Relaxed surfaces of OsTa8 (R-3)

Miller indices refer to the conventional cell with roughly a = 8.0 Å, c = 8.5 Å. A slab's termination, or an adsorbate's site, needn't be the most stable one. Unless it was free, the lattice is the bulk crystal's, which may come from another functional.

A (10-10) slab (5 Os and 40 Ta atoms), relaxed in r2SCAN+rVV10:
45
Lattice="7.9966 0 0 0 8.4402 0 0 0 24.2365" pbc="T T F"
Ta 1.404 3.73 7.516
Ta 6.645 7.482 7.505
Ta 4.02 0.059 7.568
Ta 1.305 0.921 7.559
Ta 6.61 1.88 7.555
Ta 6.725 4.714 7.592
Ta 3.976 5.541 7.558
Ta 1.305 6.554 7.579
Os 3.995 2.811 7.753
Ta 2.661 1.885 9.79
Ta 7.995 2.839 9.797
Ta 5.306 3.727 9.801
Ta 2.604 4.725 9.827
Os 0 5.623 9.805
Ta 5.362 6.534 9.776
Ta 2.708 7.525 9.828
Ta 0.005 8.4 9.808
Ta 5.345 0.899 9.861
Os 3.998 0 12.118
Ta 1.373 0.917 12.113
Ta 6.707 1.899 12.142
Ta 4 2.773 12.13
Ta 6.671 4.71 12.073
Ta 3.997 5.667 12.106
Ta 1.29 6.541 12.094
Ta 6.624 7.523 12.123
Ta 1.326 3.73 12.163
Ta 7.992 0.041 14.428
Ta 5.289 0.916 14.408
Os 0 2.818 14.432
Ta 5.392 3.715 14.41
Ta 2.69 4.713 14.436
Ta 0.001 5.601 14.439
Ta 5.336 6.555 14.446
Ta 2.651 7.542 14.375
Ta 2.634 1.906 14.46
Os 4.002 5.629 16.484
Ta 1.272 3.727 16.645
Ta 1.351 0.958 16.731
Ta 6.692 1.886 16.657
Ta 4.02 2.899 16.679
Ta 6.592 4.71 16.72
Ta 1.387 6.56 16.681
Ta 6.691 7.519 16.677
Ta 3.977 8.382 16.668

A (11-23) slab (5 Os and 40 Ta atoms), relaxed in r2SCAN+rVV10:
45
Lattice="5.4065 0 0 0.5072 12.5245 0 0 0 24.1843" pbc="T T F"
Ta 3.927 0.692 7.488
Ta 0.462 4.982 7.512
Ta 3.036 6.269 7.541
Ta 1.966 11.853 7.526
Ta 0.917 2.133 7.551
Ta 3.459 3.471 7.566
Ta 2.334 9.034 7.556
Ta 4.923 10.376 7.55
Os 5.386 7.651 7.737
Ta 5.383 0.059 9.748
Ta 2.485 1.412 9.758
Os 4.895 2.799 9.778
Ta 1.888 4.179 9.776
Ta 4.396 5.511 9.819
Ta 1.446 6.966 9.793
Ta 3.917 8.342 9.773
Ta 0.965 9.79 9.849
Ta 3.449 11.135 9.805
Ta 0.939 2.11 12.048
Ta 3.42 3.465 12.049
Ta 3.902 0.658 12.074
Ta 0.465 4.912 12.135
Ta 2.946 6.267 12.137
Ta 5.389 7.719 12.11
Ta 2.5 9.06 12.109
Os 4.899 10.451 12.092
Ta 1.892 11.842 12.075
Ta 3.427 11.111 14.335
Ta 5.375 0.035 14.411
Ta 2.439 1.41 14.392
Ta 4.896 2.866 14.366
Ta 1.997 4.198 14.409
Os 4.396 5.578 14.406
Ta 1.4 6.965 14.427
Ta 3.908 8.318 14.436
Ta 0.943 9.766 14.379
Os 3.906 0.726 16.448
Ta 0.849 2.108 16.644
Ta 0.426 4.906 16.618
Ta 2.968 6.244 16.633
Ta 4.876 10.526 16.634
Ta 2.058 11.867 16.628
Ta 3.423 3.395 16.672
Ta 5.364 7.685 16.696
Ta 2.426 9.048 16.659

A (11-20) slab (3 Os and 24 Ta atoms), relaxed in r2SCAN+rVV10:
27
Lattice="5.4065 0 0 -1.0145 7.2074 0 0 0 25.6548" pbc="T T F"
Ta 0.741 0.908 7.596
Ta 1.761 3.431 7.654
Ta 3.634 5.63 7.665
Ta 3.485 1.279 8.749
Ta 0.98 6.001 8.813
Os 4.884 3.641 8.921
Ta 0.997 1.635 10.137
Ta 2.467 4.018 10.165
Ta 3.907 6.46 10.189
Ta 3.931 1.968 11.516
Ta -0.02 4.399 11.471
Ta 1.399 6.827 11.513
Os 0 0 12.827
Ta 1.447 2.366 12.818
Ta 2.945 4.842 12.837
Ta 2.993 0.38 14.142
Ta 0.461 5.24 14.139
Ta 4.412 2.808 14.184
Ta 0.486 0.748 15.466
Ta 1.925 3.189 15.489
Ta 3.395 5.572 15.517
Os -0.492 3.567 16.734
Ta 3.412 1.207 16.842
Ta 0.907 5.928 16.906
Ta 0.758 1.577 17.99
Ta 2.631 3.777 18.001
Ta 3.651 6.3 18.059

A (0001) slab (4 Os and 32 Ta atoms), relaxed in r2SCAN+rVV10:
36
Lattice="7.9966 0 0 3.9983 6.9252 0 0 0 25.1822" pbc="T T F"
Ta 9.236 2.164 7.7
Ta 5.252 4.77 7.7
Ta 9.502 6.917 7.7
Ta 3.998 2.308 8.36
Ta 7.997 4.617 8.454
Os 0 0 8.575
Ta 2.665 0.023 9.196
Ta 6.644 2.296 9.196
Ta 2.686 4.606 9.196
Ta 9.317 2.336 10.312
Ta 5.361 4.614 10.312
Ta 9.312 6.901 10.312
Ta 0 0 11.193
Ta 3.998 2.308 11.212
Os 7.997 4.617 11.166
Ta 6.685 2.326 12.085
Ta 10.636 4.626 12.085
Ta 6.669 6.898 12.085
Ta 5.326 0.027 13.098
Ta 1.359 2.299 13.098
Ta 5.31 4.599 13.098
Ta 0 0 13.989
Os 3.998 2.308 14.016
Ta 7.997 4.617 13.97
Ta 2.683 0.025 14.87
Ta 6.634 2.311 14.87
Ta 2.678 4.59 14.87
Ta 9.309 2.319 15.986
Ta 5.351 4.629 15.986
Ta 9.33 6.902 15.986
Os 0 0 16.607
Ta 3.998 2.308 16.728
Ta 7.997 4.617 16.822
Ta 2.493 0.008 17.482
Ta 6.743 2.155 17.482
Ta 2.759 4.762 17.482
